Relaxed structures: F-43m GaP(110) on Ibam SiSe2(110)

5 cells of GaP(110) on 3 of SiSe2(110), with [1-1-2] along [1-11]; the film is strained by +0.1% and −4.6% in the plane and +1.9% along its normal. The learned potential PET-MAD placed the film on the substrate, for up to three pairs of terminations. DFT then relaxed up to 6 Å on each side of the interface, with the rest of the substrate held and the rest of the film rigid, and the same atoms of each slab alone.

The interface (50 Ga, 50 P, 48 Se and 24 Si atoms), relaxed in r2SCAN+rVV10:
172
Lattice="2.9254 5.68 0 -14.6269 5.68 0 0 0 53.76" pbc="T T F"
Se -5.868 3.573 7.427
Se -0.018 3.573 7.427
Se -8.794 9.253 7.427
Se -8.796 5.561 8.767
Se -2.945 5.561 8.767
Se -11.721 11.241 8.767
Si -7.332 3.853 9.15
Si -4.407 3.853 9.151
Si -1.481 3.853 9.15
Si 1.444 3.853 9.151
Si -10.257 9.533 9.15
Si -7.332 9.533 9.151
Se -2.946 2.138 9.502
Se -11.722 7.819 9.502
Se -5.872 7.819 9.502
Se -5.869 4.134 10.878
Se -0.018 4.134 10.878
Se -8.794 9.814 10.878
Se 0 0.337 12.547
Se -8.776 6.017 12.547
Se -2.925 6.017 12.547
Se -2.925 2.368 13.813
Se -11.702 8.048 13.813
Se -5.851 8.048 13.813
Si -1.463 0.674 14.269
Si -13.164 6.354 14.269
Si -10.239 6.354 14.269
Si -7.314 6.354 14.269
Si -4.388 6.354 14.269
Si -1.463 6.354 14.269
Se -11.701 4.661 14.725
Se -5.851 4.661 14.725
Se 0 4.661 14.725
Se 0 1.011 15.99
Se -8.776 6.691 15.99
Se -2.925 6.691 15.99
Se -2.925 2.84 17.646
Se -11.701 8.52 17.646
Se -5.851 8.52 17.646
Se -11.701 4.871 18.912
Se -5.851 4.871 18.912
Se 0 4.871 18.912
Si -7.314 3.177 19.367
Si -4.388 3.177 19.367
Si -1.463 3.177 19.367
Si 1.463 3.177 19.367
Si -10.239 8.857 19.367
Si -7.314 8.857 19.367
Se 0 1.484 19.823
Se -8.776 7.164 19.823
Se -2.925 7.164 19.823
Se -8.776 3.514 21.089
Se -2.925 3.514 21.089
Se -11.702 9.194 21.089
Se -11.709 5.282 22.733
Se -0.1 5.062 22.854
Se -5.849 5.155 22.91
Se -8.779 7.258 24.119
Se -0.11 1.415 24.162
Se -2.896 7.037 24.394
Si 1.449 5.308 24.513
Si -13.199 5.431 24.46
Si -10.263 5.564 24.48
Si -1.51 5.241 24.645
Si -7.37 5.524 24.573
Si -4.409 5.365 24.667
Se -11.664 9.317 24.739
Se -8.844 3.833 24.923
Se -3.034 3.566 24.952
Se -11.751 5.761 26.202
Se 0.03 5.546 26.317
Se -5.922 5.947 26.302
P -0.892 1.843 28.257
P -7.378 2.938 28.287
P -2.735 5.246 28.312
P -9.088 6.38 28.257
P -10.939 9.758 28.33
Ga -0.773 4.084 28.771
Ga -7.168 5.173 28.78
Ga -13.665 6.308 28.88
Ga -2.568 7.457 28.893
Ga -9.017 8.598 28.861
Ga -1.903 1.383 30.357
Ga -3.705 4.786 30.408
Ga -10.101 5.918 30.36
Ga -5.44 8.174 30.379
Ga -11.912 9.318 30.418
P -3.977 2.479 30.478
P 0.664 4.765 30.462
P -5.769 5.877 30.483
P -12.175 7.01 30.488
P -7.502 9.297 30.462
P -0.797 1.906 32.389
P -7.239 3.033 32.393
Ga -0.498 4.21 32.428
Ga -6.939 5.334 32.437
P -2.557 5.314 32.403
P -8.993 6.449 32.388
Ga -13.367 6.469 32.439
Ga -2.247 7.613 32.434
Ga -8.684 8.752 32.428
P -10.751 9.851 32.404
Ga -1.949 1.367 34.373
P -4.003 2.479 34.373
Ga -3.704 4.775 34.373
P 0.678 4.751 34.373
Ga -10.14 5.911 34.373
P -5.758 5.887 34.373
P -12.194 7.023 34.373
Ga -5.459 8.183 34.373
Ga -11.895 9.319 34.373
P -7.513 9.295 34.373
P -0.785 1.911 36.33
P -7.221 3.047 36.33
Ga -0.486 4.207 36.33
Ga -6.922 5.343 36.33
P -2.54 5.319 36.33
Ga -13.358 6.479 36.33
P -8.976 6.455 36.33
Ga -2.242 7.615 36.33
Ga -8.677 8.751 36.33
P -10.731 9.863 36.33
Ga -1.949 1.367 38.288
P -4.003 2.479 38.288
Ga -3.704 4.775 38.288
P 0.678 4.751 38.288
Ga -10.14 5.911 38.288
P -5.758 5.887 38.288
P -12.194 7.023 38.288
Ga -5.459 8.183 38.288
Ga -11.895 9.319 38.288
P -7.513 9.295 38.288
P -0.785 1.911 40.245
P -7.221 3.047 40.245
Ga -0.486 4.207 40.246
Ga -6.922 5.343 40.246
P -2.54 5.319 40.245
Ga -13.358 6.479 40.246
P -8.976 6.455 40.245
Ga -2.242 7.615 40.246
Ga -8.677 8.751 40.246
P -10.731 9.863 40.245
Ga -1.965 1.357 42.172
P -4.025 2.465 42.219
P 0.656 4.737 42.219
Ga -3.721 4.765 42.172
Ga -10.156 5.901 42.172
P -5.78 5.873 42.219
P -12.216 7.009 42.219
Ga -5.476 8.173 42.172
Ga -11.912 9.309 42.172
P -7.535 9.281 42.219
P -0.786 1.897 44.127
P -7.222 3.033 44.127
P -2.541 5.305 44.127
P -8.977 6.441 44.127
P -10.732 9.849 44.127
Ga -0.479 4.197 44.236
Ga -6.915 5.333 44.236
Ga -13.35 6.469 44.236
Ga -2.234 7.605 44.236
Ga -8.67 8.741 44.236
Ga -2.288 1.191 45.736
Ga -4.043 4.599 45.736
Ga -10.479 5.735 45.736
Ga -5.798 8.007 45.736
Ga -12.234 9.143 45.736
P -4.166 2.384 46.345
P 0.515 4.656 46.345
P -5.921 5.792 46.345
P -12.357 6.928 46.345
P -7.676 9.2 46.345

The strained slab of F-43m GaP(110) alone (50 Ga and 50 P atoms), relaxed in r2SCAN+rVV10:
100
Lattice="2.9254 5.68 0 -14.6269 5.68 0 0 0 32" pbc="T T F"
P -0.952 1.82 6.966
P -7.388 2.955 6.966
P -2.707 5.229 6.966
P -9.144 6.363 6.965
P -10.9 9.771 6.965
Ga -0.83 4.035 7.573
Ga -7.266 5.17 7.572
Ga -13.702 6.306 7.572
Ga -2.584 7.442 7.571
Ga -9.023 8.578 7.572
Ga -1.946 1.359 9.073
Ga -3.701 4.768 9.073
Ga -10.137 5.904 9.072
Ga -5.456 8.175 9.074
Ga -11.891 9.311 9.073
P -4.008 2.468 9.179
P 0.673 4.74 9.179
P -5.765 5.876 9.178
P -12.2 7.013 9.178
P -7.519 9.285 9.178
P -0.809 1.9 11.089
P -7.245 3.037 11.09
Ga -0.504 4.201 11.135
Ga -6.941 5.339 11.135
P -2.565 5.309 11.089
P -9.002 6.445 11.088
Ga -13.376 6.474 11.134
Ga -2.26 7.609 11.135
Ga -8.695 8.745 11.134
P -10.757 9.853 11.09
Ga -1.952 1.371 13.063
P -4.006 2.482 13.063
Ga -3.707 4.779 13.063
P 0.675 4.754 13.063
Ga -10.143 5.915 13.063
P -5.761 5.89 13.063
P -12.197 7.026 13.063
Ga -5.462 8.187 13.063
Ga -11.898 9.323 13.063
P -7.516 9.298 13.063
P -0.788 1.914 15.021
P -7.224 3.05 15.021
Ga -0.489 4.211 15.021
Ga -6.925 5.347 15.021
P -2.543 5.322 15.021
Ga -13.361 6.483 15.021
P -8.979 6.458 15.021
Ga -2.244 7.619 15.021
Ga -8.68 8.755 15.021
P -10.734 9.866 15.021
Ga -1.952 1.371 16.979
P -4.006 2.482 16.978
Ga -3.707 4.779 16.979
P 0.675 4.754 16.978
Ga -10.143 5.915 16.979
P -5.761 5.89 16.978
P -12.197 7.026 16.978
Ga -5.462 8.187 16.979
Ga -11.898 9.323 16.979
P -7.516 9.298 16.978
P -0.788 1.914 18.936
P -7.224 3.05 18.936
Ga -0.489 4.211 18.936
Ga -6.925 5.347 18.936
P -2.543 5.322 18.936
Ga -13.361 6.483 18.936
P -8.979 6.458 18.936
Ga -2.244 7.619 18.936
Ga -8.68 8.755 18.936
P -10.734 9.866 18.936
Ga -1.968 1.361 20.863
P -4.028 2.469 20.91
P 0.653 4.741 20.91
Ga -3.723 4.769 20.863
Ga -10.159 5.905 20.863
P -5.783 5.877 20.91
P -12.219 7.013 20.91
Ga -5.479 8.177 20.863
Ga -11.914 9.313 20.863
P -7.538 9.285 20.91
P -0.789 1.901 22.817
P -7.225 3.037 22.817
P -2.544 5.309 22.817
P -8.98 6.445 22.817
P -10.735 9.853 22.817
Ga -0.481 4.201 22.926
Ga -6.917 5.337 22.926
Ga -13.353 6.473 22.926
Ga -2.237 7.609 22.926
Ga -8.672 8.745 22.926
Ga -2.29 1.194 24.427
Ga -4.046 4.602 24.427
Ga -10.481 5.738 24.427
Ga -5.801 8.011 24.427
Ga -12.237 9.146 24.427
P -4.168 2.388 25.035
P 0.512 4.66 25.035
P -5.923 5.796 25.035
P -12.359 6.932 25.035
P -7.679 9.204 25.035
